Relaxed structures from a DFT study of the gas-phase protolysis Zn(C2H5)2 + (CH3)2NNH2 → Zn(CH3N(CH3)NH)(C2H5) + C2H6

They can include metastable forms and fragments. Learned potentials proposed many of the starting structures.

A free molecule (4 C, 12 H, 2 N and 1 Zn atoms, singlet), relaxed in ωB97X-D3(BJ):
19
pbc="F F F"
Zn 0.263 0.306 -1.107
C 1.807 0.072 -2.258
H 1.59 0.558 -3.226
H 2.646 0.646 -1.825
C 2.233 -1.387 -2.488
H 1.43 -1.98 -2.955
H 2.495 -1.891 -1.543
H 3.115 -1.46 -3.148
C -1.153 1.622 2.106
H -0.592 2.458 1.664
H -0.868 1.52 3.165
H -2.237 1.866 2.056
N -0.838 0.398 1.386
C -1.516 -0.751 1.965
H -1.219 -1.66 1.425
H -2.623 -0.655 1.902
H -1.237 -0.858 3.025
N -1.151 0.529 0.011
H -2.143 0.668 -0.155

The reactants' complex (6 C, 18 H, 2 N and 1 Zn atoms, singlet), relaxed in ωB97X-D3(BJ):
27
pbc="F F F"
Zn -0.162 -0.878 0.23
C -1.513 -0.7 1.675
H -1.47 0.317 2.114
H -2.524 -0.781 1.231
C -1.379 -1.735 2.803
H -1.461 -2.766 2.418
H -0.4 -1.666 3.306
H -2.151 -1.623 3.586
C 1.322 -1.716 -0.779
H 1.068 -1.739 -1.856
H 1.401 -2.777 -0.481
C 2.693 -1.045 -0.593
H 3.499 -1.545 -1.161
H 2.692 0.01 -0.923
H 3.007 -1.039 0.465
C -0.046 1.101 -2.23
H -0.632 0.337 -2.756
H 1.018 0.834 -2.275
H -0.198 2.077 -2.731
N -0.474 1.147 -0.834
C 0.304 2.117 -0.06
H 0.182 3.144 -0.459
H -0.031 2.097 0.987
H 1.369 1.847 -0.095
N -1.871 1.421 -0.797
H -2.029 2.424 -0.9
H -2.216 1.136 0.114
